Relaxed crystal structures

Mg6MnS8 (Fm-3m), relaxed in r2SCAN:
{"group": "Fm-3m", "cell": {"a": 10.321}, "sites": [["Mg", "24d", 0, 0.25, 0.25], ["Mn", "4a", 0, 0, 0], ["S", "8c", 0.25, 0.25, 0.25], ["S", "24e", 0.2322, 0, 0]]}

HfSn6S8 (Fm-3m), relaxed in r2SCAN:
{"group": "Fm-3m", "cell": {"a": 11.488}, "sites": [["Sn", "24d", 0, 0.25, 0.25], ["Hf", "4a", 0, 0, 0], ["S", "8c", 0.25, 0.25, 0.25], ["S", "24e", 0.2253, 0, 0]]}

ThMo6S8 (R-3), relaxed in r2SCAN:
{"group": "R-3", "cell": {"a": 9.124, "c": 11.459}, "sites": [["Th", "3a", 0, 0, 0], ["Mo", "18f", 0.8246, 0.8421, 0.4041], ["S", "18f", 0.9537, 0.6639, 0.4155], ["S", "6c", 0, 0, 0.2417]]}

HfMo6S8 (P1), relaxed in r2SCAN:
{"group": "P1", "cell": {"a": 6.656, "b": 6.533, "c": 6.499, "alpha": 99.22, "beta": 98.26, "gamma": 90.88}, "sites": [["Hf", "1a", 0.013, 0.998, 0.988], ["Mo", "1a", 0.1433, 0.4268, 0.7202], ["Mo", "1a", 0.3155, 0.554, 0.4147], ["Mo", "1a", 0.3661, 0.7837, 0.7865], ["Mo", "1a", 0.4629, 0.2389, 0.5833], ["Mo", "1a", 0.5168, 0.472, 0.9635], ["Mo", "1a", 0.683, 0.6, 0.6523], ["S", "1a", 0.0239, 0.7422, 0.5768], ["S", "1a", 0.1224, 0.2108, 0.3552], ["S", "1a", 0.1872, 0.6569, 1.0573], ["S", "1a", 0.3174, 0.1593, 0.8962], ["S", "1a", 0.525, 0.8656, 0.4811], ["S", "1a", 0.6239, 0.3771, 0.3192], ["S", "1a", 0.6929, 0.811, 1.0128], ["S", "1a", 0.7971, 0.2769, 0.8152]]}

ZrMo6S8 (P1), relaxed in r2SCAN:
{"group": "P1", "cell": {"a": 6.643, "b": 6.539, "c": 6.517, "alpha": 97.74, "beta": 97.67, "gamma": 90.95}, "sites": [["Zr", "1a", 0.013, 0.998, 0.988], ["Mo", "1a", 0.1405, 0.4128, 0.6999], ["Mo", "1a", 0.3133, 0.543, 0.3911], ["Mo", "1a", 0.3601, 0.77, 0.7577], ["Mo", "1a", 0.4627, 0.2269, 0.5622], ["Mo", "1a", 0.5138, 0.4576, 0.9374], ["Mo", "1a", 0.68, 0.5879, 0.6236], ["S", "1a", 0.0241, 0.7226, 0.5455], ["S", "1a", 0.121, 0.2021, 0.3453], ["S", "1a", 0.1825, 0.6408, 0.0306], ["S", "1a", 0.3179, 0.1437, 0.8765], ["S", "1a", 0.5212, 0.8557, 0.4527], ["S", "1a", 0.6234, 0.368, 0.2958], ["S", "1a", 0.6868, 0.7944, -0.0216], ["S", "1a", 0.7942, 0.2648, 0.7909]]}

UMo6S8 (R-3), relaxed in HSE06:
{"group": "R-3", "cell": {"a": 9.046, "c": 11.283}, "sites": [["U", "3a", 0, 0, 0], ["Mo", "18f", 0.8238, 0.8429, 0.4033], ["S", "18f", 0.95, 0.6617, 0.4156], ["S", "6c", 0, 0, 0.2389]]}

TiMo6S8 (P1), relaxed in r2SCAN:
{"group": "P1", "cell": {"a": 6.539, "b": 6.457, "c": 6.486, "alpha": 96.64, "beta": 98.21, "gamma": 91.72}, "sites": [["Ti", "1a", 0.013, 0.998, 0.988], ["Mo", "1a", 0.1272, 0.4026, 0.6854], ["Mo", "1a", 0.3049, 0.5328, 0.3714], ["Mo", "1a", 0.3536, 0.7654, 0.7386], ["Mo", "1a", 0.4542, 0.2139, 0.5516], ["Mo", "1a", 0.5086, 0.4504, 0.9267], ["Mo", "1a", 0.6785, 0.5804, 0.6093], ["S", "1a", 0.0196, 0.7103, 0.5174], ["S", "1a", 0.1082, 0.1872, 0.3292], ["S", "1a", 0.1718, 0.6385, 0.0108], ["S", "1a", 0.3041, 0.1332, 0.8717], ["S", "1a", 0.5177, 0.8488, 0.4326], ["S", "1a", 0.62, 0.3572, 0.2858], ["S", "1a", 0.6917, 0.7921, -0.0416], ["S", "1a", 0.7884, 0.2517, 0.787]]}

ZrMo6S8 (P-1), relaxed in r2SCAN:
{"group": "P-1", "cell": {"a": 6.664, "b": 13.093, "c": 6.512, "alpha": 98.98, "beta": 97.99, "gamma": 90.71}, "sites": [["Zr", "2i", 0.0992, 0.2442, 0.7971], ["Mo", "2i", 0.2314, 0.4551, 0.5317], ["Mo", "2i", 0.3991, 0.0235, 0.2304], ["Mo", "2i", 0.4559, 0.1365, 0.5994], ["Mo", "2i", 0.5544, 0.3643, 0.397], ["Mo", "2i", 0.5974, 0.4822, 0.7769], ["Mo", "2i", 0.7695, 0.041, 0.4624], ["S", "2i", 0.1128, 0.118, 0.3887], ["S", "2i", 0.2157, 0.3481, 0.1704], ["S", "2i", 0.2822, 0.0722, 0.8726], ["S", "2i", 0.4085, 0.3242, 0.7088], ["S", "2i", 0.6135, 0.1773, 0.2935], ["S", "2i", 0.7185, 0.4336, 0.1344], ["S", "2i", 0.782, 0.1444, 0.8217], ["S", "2i", 0.8854, 0.386, 0.6273]]}

ZrMo6S8 (P-1), relaxed in r2SCAN:
{"group": "P-1", "cell": {"a": 6.618, "b": 6.514, "c": 6.755, "alpha": 98.28, "beta": 90.97, "gamma": 94.65}, "sites": [["Zr", "1d", 0.5, 0, 0], ["Mo", "2i", 0.2291, 0.4145, 0.547], ["Mo", "2i", 0.4173, 0.5335, 0.2339], ["Mo", "2i", 0.4457, 0.7701, 0.5885], ["S", "2i", 0.1343, 0.7093, 0.3833], ["S", "2i", 0.2277, 0.1888, 0.2145], ["S", "2i", 0.2721, 0.6408, 0.885], ["S", "2i", 0.3576, 0.1383, 0.7019]]}

HfMo6S8 (P-1), relaxed in r2SCAN:
{"group": "P-1", "cell": {"a": 6.619, "b": 6.508, "c": 6.74, "alpha": 98.48, "beta": 91.06, "gamma": 94.52}, "sites": [["Hf", "1d", 0.5, 0, 0], ["Mo", "2i", 0.2298, 0.4147, 0.5472], ["Mo", "2i", 0.417, 0.5324, 0.2339], ["Mo", "2i", 0.4456, 0.7702, 0.5877], ["S", "2i", 0.1333, 0.7085, 0.3829], ["S", "2i", 0.2289, 0.1865, 0.2116], ["S", "2i", 0.2736, 0.645, 0.8864], ["S", "2i", 0.3584, 0.1386, 0.7043]]}
